Relaxed structures: Fm-3m Ag(100) on P4/nmm BaZrN2(001)

2 cells of Ag(100) on 1 of BaZrN2(001), with [010] along [100]; the film is strained by +2.0% and +2.0% in the plane and −2.7% along its normal. The learned potential PET-MAD placed the film on the substrate, for up to three pairs of terminations. DFT then relaxed up to 6 Å on each side of the interface, with the rest of the substrate held and the rest of the film rigid, and the same atoms of each slab alone.

The interface (Ag12Ba6N12Zr6), relaxed in r2SCAN+rVV10:
36
Lattice="4.1627 0 0 0 4.1627 0 0 0 50.4" pbc="T T F"
Ba 0.007 2.078 7.397
N 2.077 4.157 7.746
Zr 2.082 4.161 9.722
N 2.081 2.079 10.458
N 0.002 4.159 10.456
Zr 0 2.081 11.179
N 0 2.081 13.168
Ba 2.081 0 13.351
Ba 0 2.081 15.896
N 2.081 0 16.079
Zr 2.081 0 18.07
N 0 0 18.804
N 2.081 2.081 18.804
Zr 0 2.081 19.538
N 0 2.081 21.53
Ba 2.081 0 21.713
Ba 0 2.081 24.258
N 2.081 0 24.44
Zr 2.082 0.001 26.435
N 0.001 0.001 27.172
N 2.082 2.083 27.173
Zr 0.001 2.083 27.917
N 0.001 2.085 29.894
Ba 2.083 0.001 30.072
Ag 0.002 2.092 32.382
Ag 2.085 0.016 33.097
Ag 0.004 0.017 34.859
Ag 2.086 2.098 34.859
Ag 2.086 0.017 36.821
Ag 0.004 2.098 36.821
Ag 0.004 0.017 38.819
Ag 2.086 2.098 38.819
Ag 2.082 0.016 40.815
Ag 0.001 2.097 40.815
Ag 0 0.017 42.761
Ag 2.081 2.099 42.761

The strained slab of Fm-3m Ag(100) alone (Ag12), relaxed in r2SCAN+rVV10:
12
Lattice="4.1627 0 0 0 4.1627 0 0 0 23.04" pbc="T T F"
Ag 2.092 0.018 6.602
Ag 0.011 2.1 6.602
Ag 0.011 0.018 8.556
Ag 2.092 2.099 8.556
Ag 2.093 0.018 10.519
Ag 0.012 2.099 10.519
Ag 0.013 0.017 12.513
Ag 2.094 2.099 12.513
Ag 2.09 0.016 14.508
Ag 0.009 2.097 14.508
Ag 0.008 0.018 16.455
Ag 2.09 2.099 16.455
